Relaxed structures: P4/nmm PbBrF(001) on P63/mmc MoTe2(0001)

3 cells of PbBrF(001) on 5 of MoTe2(0001), with [110] along [1-100]; the film is strained by +4.0% and +0.1% in the plane and −3.0% along its normal. The learned potential PET-MAD placed the film on the substrate, for up to three pairs of terminations. DFT then relaxed up to 6 Å on each side of the interface, with the rest of the substrate held and the rest of the film rigid, and the same atoms of each slab alone.

The interface (18 Br, 18 F, 20 Mo, 18 Pb and 40 Te atoms), relaxed in r2SCAN+rVV10:
114
Lattice="0 6.1415 0 -8.8645 -3.0708 0 0 0 61.44" pbc="T T F"
Te -7.097 -2.047 6.598
Te -5.324 1.024 6.598
Te -1.778 1.024 6.598
Te -3.551 4.094 6.598
Te -0.005 4.094 6.598
Mo -5.326 -1.023 8.387
Mo -7.099 2.048 8.387
Mo -3.553 2.048 8.387
Mo -0.007 2.048 8.387
Mo -1.78 5.119 8.387
Te -7.098 -2.047 10.181
Te -5.325 1.024 10.181
Te -1.779 1.024 10.181
Te -3.552 4.094 10.181
Te -0.006 4.094 10.181
Te -5.319 -1.024 13.659
Te -7.092 2.047 13.659
Te -3.546 2.047 13.659
Te 0 2.047 13.659
Te -1.773 5.118 13.659
Mo -7.092 -2.047 15.455
Mo -5.319 1.024 15.455
Mo -1.773 1.024 15.455
Mo -3.546 4.094 15.455
Mo 0 4.094 15.455
Te -5.319 -1.024 17.25
Te -7.092 2.047 17.25
Te -3.546 2.047 17.25
Te 0 2.047 17.25
Te -1.773 5.118 17.25
Te -7.092 -2.047 20.779
Te -5.319 1.024 20.779
Te -1.773 1.024 20.779
Te -3.546 4.094 20.779
Te 0 4.094 20.779
Mo -5.319 -1.024 22.574
Mo -7.092 2.047 22.574
Mo -3.546 2.047 22.574
Mo 0 2.047 22.574
Mo -1.773 5.118 22.574
Te -7.092 -2.047 24.37
Te -5.319 1.024 24.37
Te -1.773 1.024 24.37
Te -3.546 4.094 24.37
Te 0 4.094 24.37
Te -5.314 -1.01 27.863
Te -7.093 2.061 27.862
Te -3.541 2.056 27.869
Te -0.007 2.059 27.864
Te -1.776 5.125 27.871
Mo -7.093 -2.026 29.649
Mo -5.318 1.039 29.656
Mo -1.772 1.029 29.667
Mo -3.549 4.101 29.666
Mo 0 4.106 29.659
Te -5.325 -1.004 31.448
Te -7.09 2.077 31.441
Te -8.861 -1.01 31.451
Te -3.545 2.047 31.457
Te -1.774 5.114 31.458
Br -7.272 0.592 34.936
Br -1.367 0.689 34.947
Br -4.312 3.727 34.946
Pb -7.274 -2.26 36.134
Pb -4.312 0.793 36.131
Pb -1.368 3.85 36.131
F -8.74 -0.835 37.533
F -5.805 -0.839 37.532
F -2.833 -0.83 37.527
F -8.761 2.229 37.529
F -5.779 2.226 37.531
F -2.842 2.243 37.53
Pb -7.271 0.74 38.931
Pb -1.361 0.724 38.931
Pb -4.318 3.803 38.931
Br -7.272 -2.376 40.078
Br -4.317 0.695 40.078
Br -1.362 3.766 40.078
Br -7.272 0.696 42.285
Br -1.363 0.696 42.285
Br -4.317 3.767 42.285
Pb -7.272 -2.373 43.436
Pb -4.318 0.697 43.436
Pb -1.363 3.768 43.436
F -8.751 -0.84 44.844
F -5.795 -0.84 44.844
F -2.841 -0.84 44.844
F -8.75 2.231 44.844
F -5.796 2.231 44.844
F -2.84 2.231 44.844
Pb -7.271 0.702 46.252
Pb -1.361 0.702 46.252
Pb -4.316 3.773 46.252
Br -7.272 -2.376 47.402
Br -4.317 0.695 47.402
Br -1.362 3.766 47.402
Br -7.272 0.696 49.609
Br -1.363 0.696 49.609
Br -4.317 3.767 49.609
Pb -7.273 -2.368 50.772
Pb -4.318 0.703 50.772
Pb -1.364 3.774 50.772
F -8.745 -0.833 52.185
F -5.788 -0.84 52.174
F -2.835 -0.833 52.185
F -8.742 2.231 52.174
F -5.79 2.238 52.185
F -2.833 2.231 52.174
Pb -7.277 0.718 53.593
Pb -1.368 0.718 53.593
Pb -4.322 3.789 53.593
Br -7.259 -2.378 54.816
Br -4.304 0.693 54.816
Br -1.349 3.764 54.816

The strained slab of P4/nmm PbBrF(001) alone (18 Br, 18 F and 18 Pb atoms), relaxed in r2SCAN+rVV10:
54
Lattice="0 6.1415 0 -8.8645 -3.0708 0 0 0 33.6" pbc="T T F"
Br -7.271 0.625 6.858
Br -1.364 0.626 6.858
Br -4.317 3.696 6.854
Pb -7.28 -2.226 8.083
Pb -4.324 0.845 8.084
Pb -1.369 3.916 8.083
F -8.739 -0.829 9.491
F -5.81 -0.827 9.492
F -2.831 -0.829 9.491
F -8.765 2.245 9.491
F -5.784 2.241 9.49
F -2.855 2.245 9.491
Pb -7.276 0.754 10.896
Pb -1.367 0.753 10.896
Pb -4.321 3.823 10.897
Br -7.276 -2.37 12.056
Br -4.321 0.701 12.056
Br -1.366 3.772 12.056
Br -7.276 0.703 14.262
Br -1.366 0.703 14.262
Br -4.321 3.773 14.262
Pb -7.276 -2.367 15.414
Pb -4.321 0.704 15.414
Pb -1.366 3.774 15.414
F -8.755 -0.834 16.822
F -5.799 -0.833 16.821
F -2.845 -0.834 16.822
F -8.754 2.237 16.821
F -5.8 2.237 16.822
F -2.844 2.237 16.821
Pb -7.275 0.709 18.229
Pb -1.365 0.709 18.229
Pb -4.32 3.779 18.229
Br -7.276 -2.37 19.38
Br -4.321 0.701 19.38
Br -1.366 3.772 19.38
Br -7.276 0.703 21.586
Br -1.366 0.703 21.586
Br -4.321 3.773 21.586
Pb -7.277 -2.361 22.75
Pb -4.322 0.71 22.75
Pb -1.367 3.78 22.75
F -8.748 -0.826 24.163
F -5.791 -0.834 24.151
F -2.839 -0.826 24.163
F -8.746 2.237 24.151
F -5.794 2.245 24.163
F -2.836 2.237 24.151
Pb -7.281 0.724 25.57
Pb -1.371 0.724 25.57
Pb -4.326 3.795 25.57
Br -7.263 -2.372 26.794
Br -4.308 0.699 26.794
Br -1.353 3.77 26.794
